Relaxed structures from a DFT study of interstitial H in amorphous In-Zn oxide (In:Zn = 2:1)

They can include metastable forms and reference structures, such as a clean host or a free molecule. Learned potentials proposed many of the starting structures, and made any amorphous part.

A periodic cell (HIn48O96Zn24, charge +1), relaxed in HSE06:
169
Lattice="13.0111 0 0 0 13.0111 0 0 0 13.0111" pbc="T T T"
O 4.935 6.243 0.156
In 12.158 8.06 0.195
O 8.173 6.517 0.256
In 1.882 9.661 0.255
O 7.84 2.811 0.448
Zn 1.674 6.363 0.369
O 5.644 8.987 0.377
O 4.149 3.595 0.49
In 11.924 4.043 0.596
O 11.021 1.989 0.755
In 2.086 3.128 0.923
O 12.749 6.03 0.942
In 2.079 12.853 0.907
O 6.681 11.43 1.026
O 2.693 7.965 1.135
Zn 5.963 3.041 1.184
O 10.718 11.157 1.278
O 0.084 12.632 1.313
Zn 6.632 0.274 1.403
O 9.946 4.55 1.369
In 6.448 7.173 1.406
O 3.118 11.134 1.379
Zn 5.025 10.486 1.455
O 0.306 9.431 1.579
In 9.309 9.543 1.593
O 10.744 8.054 1.668
O 6.361 4.91 1.913
O 2.23 5.08 1.872
In 9.272 2.518 1.951
In 9.51 6.455 1.986
O 2.492 1.468 2.103
In 4.252 5.341 2.13
O 0.211 3.266 2.151
In 12.342 1.361 2.441
O 8.327 0.667 2.481
Zn 9.612 12.297 2.501
O 8.057 7.907 2.625
O 5.879 1.626 2.716
Zn 1.557 8.301 2.741
In 12.383 10.975 2.715
Zn 0.425 5.285 2.767
O 4.973 7.16 2.918
O 8.951 10.623 3.324
O 5.092 10.376 3.385
Zn 3.006 11.211 3.379
In 3.977 1.881 3.465
O 11.27 12.646 3.47
O 10.683 2.33 3.576
O 8.23 3.427 3.718
Zn 6.591 4.591 3.771
O 4.581 3.968 3.912
O 0.778 6.952 3.869
In 7.058 10.51 3.924
O 1.024 11.709 3.92
O 9.934 6.181 4.023
O 2.556 9.379 3.995
In 7.389 1.51 4.329
O 12.093 9.344 4.269
O 3.681 12.909 4.268
O 12.238 4.829 4.398
In 4.554 8.573 4.378
In 10.187 4.127 4.54
O 12.97 1.46 4.601
In 11.74 7.159 4.65
Zn 8.226 7.405 4.659
O 2.521 2.376 4.911
In 10.921 0.823 5.101
In 0.63 3.41 5.143
O 6.871 8.801 5.146
O 6.73 12.233 5.111
In 1.693 0.417 5.247
O 7.017 5.858 5.202
In 1.037 10.186 5.362
Zn 10.708 9.805 5.585
O 8.918 0.983 5.696
In 1.87 6.772 5.694
O 3.926 7.217 5.822
In 4.653 11.965 5.848
O 6.379 2.529 5.904
In 3.88 3.789 5.941
O 9.894 8.011 5.939
O 1.994 4.786 6.059
O 4.591 9.95 6.219
O 2.422 11.668 6.277
O 9.487 3.749 6.463
O 12.729 6.901 6.545
O 9.962 11.298 6.455
In 7.451 4.313 6.56
Zn 5.686 6.622 6.638
O 1.67 8.652 6.598
In 8.171 12.239 6.669
O 12.434 10.215 6.81
Zn 6.348 9.391 6.924
O 12.606 3.467 6.972
O 11.231 0.716 7.153
O 1.299 0.928 7.295
O 5.145 4.865 7.258
O 3.957 2.4 7.484
Zn 0.008 8.542 7.635
In 3.46 8.711 7.637
O 5.295 12.829 7.607
In 9.419 2.127 7.842
In 12.598 5.284 7.791
In 9.432 7.2 7.783
In 11.514 11.752 7.819
In 5.877 1.866 7.913
O 7.686 6.117 7.858
O 7.274 10.713 7.94
O 5.433 8.092 8.065
In 12.659 1.832 8.226
In 2.129 12.204 8.238
O 8.186 0.445 8.381
O 7.498 3.221 8.449
O 10.753 5.836 8.503
O 2.666 6.832 8.563
Zn 3.927 5.304 8.756
Zn 2.769 2.113 8.887
O 2.62 10.233 8.974
O 0.22 11.983 9.093
In 6.215 12.105 9.305
O 10.895 2.3 9.35
O 9.589 8.569 9.39
Zn 8.14 9.818 9.445
O 0.008 8.58 9.525
In 7.15 5.003 9.576
O 10.596 11.677 9.699
O 2.867 0.326 9.81
O 0.954 2.329 9.756
O 0.117 5.483 9.84
O 5.837 1.123 10.014
O 3.402 3.803 10.041
Zn 5.398 7.825 10.012
O 5.331 5.889 10.086
Zn 9.04 12.761 10.063
In 1.741 7.277 10.35
H 11.285 12.088 10.261
Zn 11.207 8.931 10.425
In 0.599 10.418 10.374
In 10.992 5.568 10.507
O 7.741 11.409 10.569
O 8.776 5.717 10.722
O 6.99 8.69 10.683
Zn 3.587 10.338 10.659
In 1.428 4.105 10.754
O 3.677 8.408 10.933
Zn 1.052 0.751 10.984
O 5.065 11.474 11.029
O 8.996 1.144 11.335
In 4.269 0.464 11.398
O 6.684 3.932 11.375
O 12.213 0.248 11.493
In 10.917 1.884 11.493
In 8.674 7.7 11.546
In 7.119 1.888 11.55
O 10.863 7.349 11.632
In 4.537 4.758 11.728
O 2.448 5.726 11.695
O 10.682 4.003 11.814
O 12.042 10.12 11.777
O 2.013 11.042 11.769
O 0.937 8.08 12.106
In 6.84 10.37 12.196
O 2.478 1.056 12.339
O 0.616 3.385 12.48
In 8.51 4.575 12.569
Zn 4.134 7.899 12.74
O 8.673 9.438 12.688
O 5.701 1.072 12.834
Zn 11.807 11.846 12.802

A periodic cell (HIn48O96Zn24, charge +1), relaxed in r2SCAN:
169
Lattice="13.0111 0 0 0 13.0111 0 0 0 13.0111" pbc="T T T"
O 4.952 6.215 0.124
In 12.145 8.131 0.147
In 1.954 9.638 0.249
H 11.462 1.208 0.264
Zn 1.674 6.351 0.34
O 8.222 6.487 0.255
O 7.922 2.714 0.425
O 5.624 8.959 0.383
O 4.163 3.541 0.472
In 11.965 4.058 0.61
In 2.055 12.786 0.816
O 11.114 1.874 0.899
In 2.092 3.054 0.895
O 12.762 6.051 0.915
Zn 5.991 2.969 1.119
O 2.721 7.908 1.127
O 6.747 11.352 1.127
O 10.699 11.155 1.26
O 0.062 12.616 1.302
Zn 6.637 0.207 1.42
O 9.989 4.459 1.406
In 6.471 7.146 1.383
O 3.157 11.115 1.386
Zn 5.037 10.445 1.48
O 0.35 9.415 1.565
In 9.312 9.514 1.603
O 10.792 8.039 1.717
O 6.406 4.845 1.843
O 2.226 5.041 1.822
In 9.549 6.42 1.98
O 2.43 1.378 2.106
In 9.235 2.483 2.051
In 4.261 5.306 2.086
O 0.228 3.242 2.193
O 8.326 0.607 2.531
Zn 9.632 12.261 2.517
In 12.452 1.31 2.629
O 8.064 7.896 2.613
O 5.881 1.588 2.672
Zn 0.461 5.321 2.743
Zn 1.598 8.291 2.734
In 12.406 10.948 2.68
O 5.003 7.116 2.913
In 3.97 1.856 3.41
O 5.092 10.379 3.412
O 9.032 10.572 3.391
Zn 3.021 11.21 3.384
O 11.302 12.603 3.477
O 10.672 2.25 3.642
Zn 6.591 4.596 3.722
O 8.198 3.395 3.755
O 4.589 3.953 3.848
O 0.794 6.963 3.855
In 7.088 10.526 3.887
O 1.055 11.722 3.903
O 9.893 6.165 4.038
O 2.577 9.37 4.004
O 12.229 4.859 4.324
O 12.114 9.361 4.257
O 3.704 12.905 4.281
In 7.322 1.46 4.361
In 4.594 8.55 4.388
In 10.21 4.093 4.563
In 11.724 7.182 4.609
Zn 8.209 7.407 4.633
O 12.945 1.416 4.732
O 2.511 2.377 4.851
In 0.643 3.439 5.046
O 6.867 8.81 5.142
O 6.758 12.268 5.077
In 10.846 0.622 5.193
O 6.972 5.871 5.158
In 1.731 0.412 5.268
In 1.023 10.191 5.358
Zn 10.668 9.883 5.488
In 1.864 6.789 5.712
O 8.861 1.072 5.8
O 3.934 7.219 5.845
O 6.273 2.547 5.871
In 3.896 3.777 5.893
O 9.878 8.085 5.897
In 4.673 11.961 5.866
O 2.01 4.786 6.006
O 10.045 11.53 6.182
O 4.619 9.952 6.268
O 2.428 11.657 6.313
O 9.467 3.82 6.474
In 7.418 4.309 6.506
O 12.706 6.918 6.518
O 1.646 8.672 6.63
Zn 5.69 6.615 6.668
In 8.161 12.239 6.707
O 12.406 10.247 6.811
O 12.595 3.498 6.855
Zn 6.383 9.367 6.957
O 11.202 0.675 7.27
O 1.353 0.948 7.321
O 5.131 4.84 7.262
O 3.883 2.363 7.437
Zn 12.956 8.556 7.628
O 5.442 12.835 7.582
In 9.389 7.184 7.713
In 3.457 8.719 7.651
In 9.357 2.116 7.788
In 12.55 5.281 7.761
O 7.626 6.1 7.819
In 5.805 1.902 7.917
O 7.344 10.683 7.948
In 11.427 11.681 7.933
In 12.672 1.873 8.106
O 5.431 8.079 8.081
In 2.042 12.175 8.277
O 7.471 3.187 8.414
O 8.31 0.35 8.492
O 10.716 5.834 8.471
O 2.648 6.815 8.53
Zn 3.909 5.303 8.741
Zn 2.698 2.094 8.848
O 2.537 10.218 9.033
O 10.913 2.629 9.136
O 0.139 12.055 9.223
In 6.315 12.133 9.333
O 9.476 8.372 9.435
O 12.923 8.608 9.517
Zn 8.364 9.946 9.457
O 10.271 11.021 9.501
In 7.146 4.972 9.56
O 2.829 0.338 9.818
O 0.859 2.337 9.752
O 0.113 5.515 9.818
O 5.833 1.149 10.009
O 3.386 3.77 10.003
Zn 5.425 7.833 10.023
O 5.324 5.88 10.076
Zn 9.287 12.558 10.139
In 1.689 7.284 10.303
Zn 11.053 9.159 10.353
In 0.572 10.4 10.424
In 10.987 5.65 10.491
In 1.414 4.112 10.735
O 8.775 5.657 10.724
O 6.975 8.739 10.686
Zn 3.591 10.363 10.666
O 7.755 11.466 10.68
O 3.672 8.424 10.911
Zn 1.023 0.762 10.977
O 5.059 11.497 11.032
In 10.971 2.051 11.097
O 9.138 1.108 11.224
In 4.27 0.496 11.387
O 6.698 3.863 11.37
In 7.217 1.8 11.51
In 8.658 7.687 11.488
O 10.858 7.419 11.612
O 12.184 0.484 11.71
In 4.541 4.714 11.702
O 2.449 5.731 11.665
O 10.73 4.018 11.821
O 12.014 10.136 11.841
O 1.998 11.12 11.82
O 0.957 8.137 12.063
In 6.839 10.337 12.21
O 2.47 1.126 12.336
O 0.6 3.376 12.472
In 8.502 4.533 12.574
Zn 4.142 7.861 12.69
O 8.688 9.406 12.69
O 5.767 1.032 12.828
Zn 11.764 11.851 12.76

A periodic cell (HIn48O96Zn24, charge +1), relaxed in HSE06:
169
Lattice="13.0111 0 0 0 13.0111 0 0 0 13.0111" pbc="T T T"
O 4.953 6.22 0.134
In 12.141 8.123 0.137
H 11.477 1.234 0.252
O 8.214 6.488 0.257
In 1.914 9.65 0.253
O 7.926 2.73 0.419
Zn 1.671 6.361 0.353
O 5.646 8.956 0.397
O 4.151 3.569 0.455
In 11.979 4.048 0.581
O 11.116 1.88 0.895
In 2.104 3.09 0.914
O 12.755 6.033 0.919
In 2.067 12.82 0.88
O 6.677 11.408 1.018
Zn 5.973 2.971 1.107
O 2.703 7.943 1.131
O 10.71 11.149 1.271
O 0.078 12.642 1.332
Zn 6.639 0.241 1.398
O 9.993 4.468 1.369
In 6.473 7.145 1.391
O 3.129 11.124 1.39
Zn 5.033 10.464 1.462
O 0.325 9.429 1.568
In 9.313 9.508 1.586
O 10.774 8.037 1.669
O 2.239 5.056 1.843
O 6.386 4.841 1.854
In 9.238 2.5 2.037
In 9.563 6.415 1.969
O 2.476 1.426 2.109
In 4.269 5.308 2.091
O 0.223 3.241 2.16
O 8.329 0.632 2.517
Zn 9.622 12.265 2.506
In 12.434 1.333 2.628
O 8.083 7.855 2.616
O 5.88 1.592 2.693
Zn 0.448 5.297 2.749
Zn 1.562 8.302 2.738
In 12.401 10.96 2.693
O 5.004 7.113 2.912
O 8.947 10.588 3.312
In 3.982 1.852 3.446
O 5.099 10.361 3.392
Zn 3.016 11.201 3.392
O 11.291 12.611 3.473
O 10.671 2.257 3.631
O 8.217 3.398 3.74
Zn 6.591 4.579 3.729
O 4.586 3.943 3.866
O 0.777 6.954 3.861
In 7.063 10.512 3.942
O 1.04 11.713 3.925
O 9.953 6.151 4.016
O 2.562 9.368 4.005
O 12.113 9.344 4.264
O 3.698 12.895 4.298
In 7.35 1.473 4.352
O 12.255 4.811 4.357
In 4.571 8.551 4.366
In 10.221 4.089 4.559
In 11.74 7.165 4.634
Zn 8.215 7.394 4.63
O 12.956 1.422 4.72
O 2.52 2.361 4.88
In 0.66 3.423 5.103
O 6.751 12.251 5.107
In 10.862 0.628 5.178
O 6.995 5.854 5.167
O 6.863 8.796 5.152
In 1.725 0.407 5.28
In 1.021 10.189 5.37
Zn 10.703 9.833 5.551
In 1.863 6.785 5.694
O 8.883 1.044 5.774
O 3.922 7.232 5.821
O 6.322 2.535 5.882
In 3.897 3.785 5.9
O 9.879 8.038 5.921
In 4.661 11.966 5.885
O 2.033 4.795 5.983
O 4.604 9.959 6.246
O 10.04 11.489 6.189
O 2.407 11.664 6.324
O 9.464 3.795 6.456
In 7.422 4.311 6.526
O 12.717 6.897 6.535
Zn 5.677 6.62 6.636
O 1.65 8.659 6.611
In 8.181 12.225 6.697
O 12.403 10.221 6.818
O 12.655 3.499 6.92
Zn 6.358 9.378 6.956
O 11.24 0.647 7.229
O 5.13 4.858 7.242
O 1.365 0.955 7.329
O 3.913 2.405 7.459
Zn 12.989 8.544 7.644
In 3.45 8.723 7.637
O 5.391 12.84 7.599
In 9.394 7.161 7.739
In 9.347 2.103 7.761
In 12.55 5.283 7.79
O 7.648 6.078 7.839
In 5.817 1.892 7.911
O 7.328 10.695 7.937
In 11.426 11.67 7.918
In 12.676 1.845 8.121
O 5.414 8.078 8.065
In 2.05 12.188 8.288
O 7.47 3.187 8.416
O 8.303 0.356 8.452
O 10.718 5.817 8.493
O 2.656 6.84 8.556
Zn 3.921 5.313 8.742
Zn 2.703 2.103 8.85
O 2.56 10.226 9
O 10.892 2.538 9.118
O 0.136 12.037 9.187
In 6.293 12.128 9.321
O 9.475 8.372 9.431
Zn 8.356 9.942 9.44
O 12.947 8.618 9.531
O 10.271 11.032 9.482
In 7.16 4.966 9.572
O 2.83 0.355 9.819
O 0.854 2.352 9.756
O 0.106 5.518 9.83
O 5.843 1.139 10.002
O 3.373 3.798 10.011
Zn 5.421 7.827 10.012
O 5.342 5.87 10.079
Zn 9.249 12.556 10.112
In 1.721 7.304 10.33
Zn 11.053 9.167 10.35
In 0.561 10.419 10.409
In 10.992 5.659 10.509
O 7.732 11.45 10.649
In 1.414 4.131 10.732
O 8.781 5.656 10.742
O 6.978 8.723 10.688
Zn 3.576 10.355 10.659
O 3.681 8.421 10.929
Zn 1.027 0.829 11.027
O 5.045 11.503 10.999
In 10.929 2.035 11.086
O 9.106 1.104 11.214
In 4.276 0.484 11.378
O 6.707 3.87 11.369
In 7.203 1.817 11.502
In 8.653 7.687 11.495
O 10.85 7.425 11.608
O 12.171 0.511 11.73
In 4.528 4.742 11.703
O 2.447 5.742 11.671
O 10.764 4.003 11.794
O 12.023 10.147 11.83
O 1.992 11.068 11.792
O 0.946 8.113 12.086
In 6.836 10.329 12.191
O 2.492 1.073 12.355
O 0.646 3.383 12.473
In 8.487 4.544 12.58
Zn 4.146 7.877 12.723
O 8.676 9.405 12.688
O 5.75 1.087 12.812
Zn 11.769 11.853 12.769

A periodic cell (HIn48O96Zn24, charge +1), relaxed in r2SCAN:
169
Lattice="13.0111 0 0 0 13.0111 0 0 0 13.0111" pbc="T T T"
O 4.931 6.233 0.128
In 12.123 8.16 0.135
O 8.175 6.549 0.245
Zn 1.649 6.382 0.35
In 1.937 9.654 0.255
O 7.868 2.752 0.419
O 5.602 8.986 0.375
O 4.17 3.569 0.486
In 11.835 4.075 0.682
O 11.016 2.017 0.782
In 2.07 12.818 0.808
O 12.744 6.008 0.908
In 2.151 3.101 0.992
O 2.711 7.923 1.132
O 6.743 11.363 1.119
Zn 5.984 2.992 1.155
O 10.714 11.185 1.236
O 0.089 12.622 1.312
Zn 6.631 0.222 1.414
O 9.876 4.55 1.425
In 6.45 7.194 1.382
O 3.145 11.128 1.379
Zn 5.03 10.474 1.481
O 0.338 9.418 1.57
In 9.31 9.563 1.572
O 10.778 8.073 1.706
O 2.224 5.074 1.844
O 6.397 4.882 1.856
In 9.251 2.486 1.989
In 9.5 6.49 1.993
O 2.51 1.388 2.092
O 0.239 3.237 2.112
In 4.267 5.343 2.103
O 8.318 0.624 2.508
In 12.331 1.332 2.485
Zn 9.623 12.283 2.487
O 8.041 7.95 2.626
O 5.89 1.606 2.684
Zn 1.579 8.291 2.735
In 12.398 10.966 2.678
Zn 0.44 5.298 2.758
O 4.995 7.15 2.917
O 5.087 10.392 3.415
O 9.032 10.596 3.371
Zn 3.002 11.211 3.379
In 3.996 1.853 3.459
O 11.281 12.619 3.454
O 10.662 2.265 3.621
O 8.206 3.403 3.742
Zn 6.601 4.596 3.727
O 4.581 3.973 3.86
O 0.772 6.954 3.852
In 7.092 10.518 3.875
O 1.042 11.707 3.901
O 9.901 6.179 4.044
O 2.568 9.364 3.998
O 12.233 4.816 4.34
O 12.11 9.36 4.265
O 3.693 12.902 4.277
In 7.359 1.467 4.351
In 4.582 8.566 4.401
O 12.939 1.418 4.648
In 10.186 4.095 4.552
In 11.713 7.19 4.619
Zn 8.209 7.419 4.652
O 2.504 2.38 4.866
In 0.609 3.394 5.121
O 6.86 8.812 5.143
O 6.764 12.262 5.067
In 1.698 0.407 5.245
In 10.872 0.661 5.173
O 6.993 5.866 5.165
In 1.013 10.174 5.35
Zn 10.671 9.881 5.499
In 1.852 6.774 5.701
O 8.881 1.07 5.793
O 3.925 7.197 5.836
In 4.685 11.955 5.844
O 6.299 2.545 5.867
In 3.879 3.798 5.899
O 9.877 8.085 5.91
O 1.972 4.776 6.053
O 10.055 11.523 6.188
O 4.607 9.946 6.267
O 2.426 11.645 6.267
O 9.501 3.791 6.493
In 7.45 4.29 6.51
O 12.691 6.913 6.524
Zn 5.706 6.607 6.65
O 1.642 8.653 6.622
In 8.175 12.25 6.692
O 12.421 10.249 6.828
O 12.585 3.446 6.953
Zn 6.377 9.37 6.955
O 11.207 0.686 7.254
O 1.311 0.926 7.324
O 5.142 4.838 7.254
O 3.905 2.358 7.413
Zn 12.96 8.552 7.637
In 3.454 8.69 7.644
O 5.426 12.835 7.571
In 9.407 7.168 7.725
In 12.56 5.276 7.762
O 7.643 6.088 7.814
In 5.827 1.898 7.906
In 9.404 2.106 7.862
O 7.345 10.689 7.924
In 11.424 11.693 7.923
O 5.433 8.064 8.066
In 12.633 1.831 8.242
In 2.047 12.122 8.219
O 7.489 3.183 8.425
O 8.301 0.346 8.492
O 10.718 5.799 8.489
O 2.647 6.797 8.546
Zn 3.943 5.312 8.737
Zn 2.695 2.025 8.767
O 2.536 10.185 9.013
O 0.168 12.047 9.216
In 6.311 12.135 9.315
O 10.889 2.392 9.371
O 9.475 8.379 9.427
Zn 8.353 9.943 9.433
O 12.925 8.585 9.526
O 10.287 11.026 9.501
In 7.15 4.975 9.557
O 2.865 0.267 9.764
O 0.965 2.307 9.762
O 0.123 5.498 9.822
O 5.826 1.148 10.002
O 3.464 3.772 9.995
Zn 5.42 7.843 10.016
O 5.337 5.9 10.079
Zn 9.278 12.553 10.135
In 1.682 7.278 10.314
Zn 11.033 9.189 10.367
In 0.56 10.381 10.42
In 10.982 5.637 10.513
In 1.491 4.112 10.629
Zn 3.588 10.355 10.647
O 7.744 11.444 10.645
O 8.762 5.671 10.732
O 6.962 8.748 10.676
Zn 1.097 0.549 10.816
O 3.653 8.412 10.906
O 5.054 11.488 11.023
O 9.059 1 11.335
In 4.269 0.489 11.375
O 6.676 3.878 11.362
In 7.183 1.811 11.526
In 10.885 1.93 11.477
In 8.645 7.705 11.476
O 10.848 7.432 11.604
O 12.345 0.452 11.651
In 4.561 4.724 11.704
O 2.407 5.68 11.693
O 10.724 4.051 11.849
O 1.999 11.105 11.793
O 12.019 10.15 11.854
O 0.952 8.111 12.087
In 6.824 10.355 12.194
O 2.45 1.117 12.286
H 0.433 2.361 12.252
O 0.623 3.301 12.434
In 8.456 4.582 12.595
Zn 4.128 7.881 12.69
O 8.683 9.435 12.666
O 5.732 1.028 12.833
Zn 11.816 11.931 12.772

A periodic cell (HIn48O96Zn24, charge +1), relaxed in HSE06:
169
Lattice="13.0111 0 0 0 13.0111 0 0 0 13.0111" pbc="T T T"
O 4.995 6.247 0.125
In 12.121 8.189 0.109
O 8.066 6.705 0.311
O 5.536 9.055 0.344
In 1.92 9.662 0.26
O 7.824 2.679 0.42
Zn 1.635 6.403 0.375
O 4.13 3.61 0.494
In 11.832 4.099 0.658
O 11.021 2.058 0.792
In 2.069 12.869 0.864
O 12.734 6.016 0.953
O 6.716 11.4 1.002
Zn 5.853 2.801 1.11
In 2.148 3.199 1.12
O 2.713 7.958 1.139
O 9.797 4.607 1.259
O 10.734 11.206 1.25
O 0.096 12.673 1.349
Zn 6.704 0.226 1.394
In 6.417 7.432 1.414
O 3.111 11.161 1.387
In 9.315 9.604 1.541
Zn 5.017 10.58 1.451
O 10.754 8.107 1.635
O 0.329 9.449 1.571
O 6.471 4.752 1.737
In 9.26 2.529 1.942
O 2.266 5.149 1.915
In 4.344 5.33 2.039
In 9.513 6.526 1.959
O 2.552 1.445 2.094
O 0.211 3.292 2.136
O 8.347 0.667 2.501
In 12.316 1.378 2.481
Zn 9.634 12.308 2.502
O 5.886 1.533 2.72
O 8.066 7.99 2.661
Zn 1.539 8.302 2.74
In 12.397 10.99 2.693
Zn 0.419 5.323 2.785
O 5.05 7.104 2.932
O 8.974 10.636 3.304
O 5.137 10.331 3.367
Zn 2.979 11.207 3.383
In 4.016 1.818 3.496
O 11.29 12.645 3.466
O 10.665 2.299 3.611
O 8.238 3.407 3.702
Zn 6.636 4.58 3.668
O 4.633 3.951 3.815
O 0.75 6.97 3.884
In 7.098 10.468 3.944
O 1.021 11.706 3.927
O 9.937 6.174 3.989
O 2.56 9.372 3.986
In 7.401 1.489 4.339
O 12.108 9.344 4.271
O 3.69 12.87 4.286
O 12.229 4.813 4.402
In 4.551 8.569 4.373
O 12.964 1.455 4.634
In 10.179 4.106 4.56
In 11.721 7.16 4.669
Zn 8.225 7.392 4.653
O 2.536 2.359 4.879
O 6.761 12.219 5.098
In 10.902 0.711 5.151
In 0.626 3.404 5.159
O 7.024 5.83 5.152
O 6.87 8.775 5.178
In 1.691 0.408 5.258
In 1.007 10.172 5.357
Zn 10.711 9.824 5.561
In 1.847 6.762 5.707
O 8.909 1.036 5.762
O 3.911 7.211 5.791
O 6.347 2.525 5.879
In 3.909 3.797 5.864
O 9.902 8.007 5.945
In 4.683 11.952 5.858
O 2.029 4.774 5.964
O 4.597 9.944 6.232
O 10.032 11.439 6.234
O 2.406 11.651 6.268
O 9.463 3.77 6.479
In 7.416 4.303 6.558
Zn 5.682 6.621 6.588
O 12.694 6.882 6.571
O 1.644 8.64 6.594
In 8.195 12.228 6.675
O 12.427 10.226 6.836
O 12.649 3.474 7.006
Zn 6.354 9.38 6.963
O 11.259 0.643 7.194
O 5.145 4.861 7.198
O 1.322 0.937 7.321
O 3.93 2.424 7.435
In 3.447 8.691 7.627
O 5.378 12.841 7.581
Zn 12.995 8.542 7.651
In 9.374 2.093 7.833
In 12.517 5.28 7.836
In 9.403 7.131 7.759
In 5.824 1.886 7.908
O 7.666 6.046 7.883
O 7.329 10.696 7.922
In 11.427 11.679 7.91
O 5.417 8.052 8.035
In 12.631 1.813 8.228
In 2.061 12.131 8.219
O 8.288 0.345 8.446
O 7.468 3.181 8.46
O 2.661 6.821 8.541
O 10.674 5.756 8.572
Zn 3.949 5.309 8.712
Zn 2.685 2.056 8.765
O 2.568 10.189 8.962
O 0.179 12.029 9.19
O 10.855 2.285 9.305
In 6.311 12.131 9.288
O 9.458 8.361 9.434
Zn 8.366 9.949 9.418
O 12.937 8.601 9.538
O 10.294 11.029 9.489
In 7.185 4.948 9.64
O 2.884 0.288 9.724
O 0.931 2.307 9.767
O 0.162 5.561 9.821
O 5.852 1.13 10.005
O 3.383 3.818 9.982
Zn 5.424 7.812 9.983
O 5.35 5.868 10.068
Zn 9.267 12.572 10.109
In 1.683 7.261 10.315
Zn 11.03 9.182 10.358
In 0.549 10.39 10.408
In 10.915 5.622 10.594
Zn 3.584 10.313 10.619
O 7.743 11.449 10.613
In 1.417 4.115 10.657
O 6.958 8.724 10.675
Zn 1.112 0.556 10.814
O 3.656 8.374 10.886
O 8.715 5.576 10.95
O 5.057 11.466 10.967
In 4.284 0.44 11.346
O 9.074 1.035 11.305
In 10.923 1.926 11.432
O 6.535 3.854 11.417
In 7.194 1.814 11.523
In 8.628 7.696 11.49
O 12.343 0.428 11.643
O 10.819 7.441 11.61
O 11.269 3.964 11.685
In 4.468 4.75 11.682
O 2.394 5.68 11.72
O 2.012 11.02 11.749
O 12.027 10.143 11.852
O 0.95 8.08 12.106
In 6.815 10.36 12.144
O 2.486 0.978 12.255
H 0.575 2.333 12.325
O 0.8 3.257 12.505
Zn 4.106 7.86 12.679
O 8.657 9.449 12.656
O 5.715 1.044 12.825
Zn 11.822 11.934 12.777
In 7.861 4.701 12.927
